Relaxed structures: Fe6GaGe

In Fe6GaGe, every Ga atom was replaced by Zn, In or Sn. Each began in the structure of Fe6GaGe, and the atoms and the lattice relaxed within its symmetry.

Fe6GaGe (P4/mmm), spin-polarized, relaxed in r2SCAN (VASP):
{"group": "P4/mmm", "cell": {"a": 3.653, "c": 7.283}, "sites": [["Fe", "1a", 0, 0, 0], ["Fe", "1b", 0, 0, 0.5], ["Fe", "4i", 0, 0.5, 0.2501], ["Ga", "1c", 0.5, 0.5, 0], ["Ge", "1d", 0.5, 0.5, 0.5]]}

Fe6GaGe (P4/mmm), spin-polarized, relaxed in GAM (VASP):
{"group": "P4/mmm", "cell": {"a": 3.686, "c": 7.341}, "sites": [["Fe", "1a", 0, 0, 0], ["Fe", "1b", 0, 0, 0.5], ["Fe", "4i", 0, 0.5, 0.2519], ["Ga", "1c", 0.5, 0.5, 0], ["Ge", "1d", 0.5, 0.5, 0.5]]}

Fe6ZnGe (P4/mmm), spin-polarized, relaxed in PBEsol (VASP):
{"group": "P4/mmm", "cell": {"a": 3.602, "c": 7.146}, "sites": [["Fe", "1a", 0, 0, 0], ["Fe", "1b", 0, 0, 0.5], ["Fe", "4i", 0, 0.5, 0.2498], ["Ge", "1d", 0.5, 0.5, 0.5], ["Zn", "1c", 0.5, 0.5, 0]]}

Fe6ZnGe (P4/mmm), spin-polarized, relaxed in GAM (VASP):
{"group": "P4/mmm", "cell": {"a": 3.633, "c": 7.572}, "sites": [["Fe", "1a", 0, 0, 0], ["Fe", "1b", 0, 0, 0.5], ["Fe", "4i", 0, 0.5, 0.253], ["Ge", "1d", 0.5, 0.5, 0.5], ["Zn", "1c", 0.5, 0.5, 0]]}

Fe6InGe (P4/mmm), spin-polarized, relaxed in GAM (VASP):
{"group": "P4/mmm", "cell": {"a": 3.904, "c": 7.073}, "sites": [["Fe", "1a", 0, 0, 0], ["Fe", "1b", 0, 0, 0.5], ["Fe", "4i", 0, 0.5, 0.267], ["Ge", "1d", 0.5, 0.5, 0.5], ["In", "1c", 0.5, 0.5, 0]]}

Fe6SnGe (P4/mmm), spin-polarized, relaxed in PBEsol (VASP):
{"group": "P4/mmm", "cell": {"a": 3.689, "c": 7.228}, "sites": [["Fe", "1a", 0, 0, 0], ["Fe", "1b", 0, 0, 0.5], ["Fe", "4i", 0, 0.5, 0.2627], ["Ge", "1d", 0.5, 0.5, 0.5], ["Sn", "1c", 0.5, 0.5, 0]]}

Fe6SnGe (P4/mmm), spin-polarized, relaxed in GAM (VASP):
{"group": "P4/mmm", "cell": {"a": 3.837, "c": 7.287}, "sites": [["Fe", "1a", 0, 0, 0], ["Fe", "1b", 0, 0, 0.5], ["Fe", "4i", 0, 0.5, 0.264], ["Ge", "1d", 0.5, 0.5, 0.5], ["Sn", "1c", 0.5, 0.5, 0]]}

Fe6SnGe (P4/mmm), held on the lattice of Fe6GaGe, spin-polarized, relaxed in r2SCAN (VASP):
{"group": "P4/mmm", "cell": {"a": 3.653, "c": 7.282}, "sites": [["Fe", "1a", 0, 0, 0], ["Fe", "1b", 0, 0, 0.5], ["Fe", "4i", 0, 0.5, 0.2609], ["Ge", "1d", 0.5, 0.5, 0.5], ["Sn", "1c", 0.5, 0.5, 0]]}

Fe6SnGe (P4/mmm), held on the lattice of Fe6GaGe, spin-polarized, relaxed in PBEsol (VASP):
{"group": "P4/mmm", "cell": {"a": 3.593, "c": 7.194}, "sites": [["Fe", "1a", 0, 0, 0], ["Fe", "1b", 0, 0, 0.5], ["Fe", "4i", 0, 0.5, 0.2619], ["Ge", "1d", 0.5, 0.5, 0.5], ["Sn", "1c", 0.5, 0.5, 0]]}

Fe6SnGe (P4/mmm), held on the lattice of Fe6GaGe, spin-polarized, relaxed in GAM (VASP):
{"group": "P4/mmm", "cell": {"a": 3.685, "c": 7.341}, "sites": [["Fe", "1a", 0, 0, 0], ["Fe", "1b", 0, 0, 0.5], ["Fe", "4i", 0, 0.5, 0.2617], ["Ge", "1d", 0.5, 0.5, 0.5], ["Sn", "1c", 0.5, 0.5, 0]]}
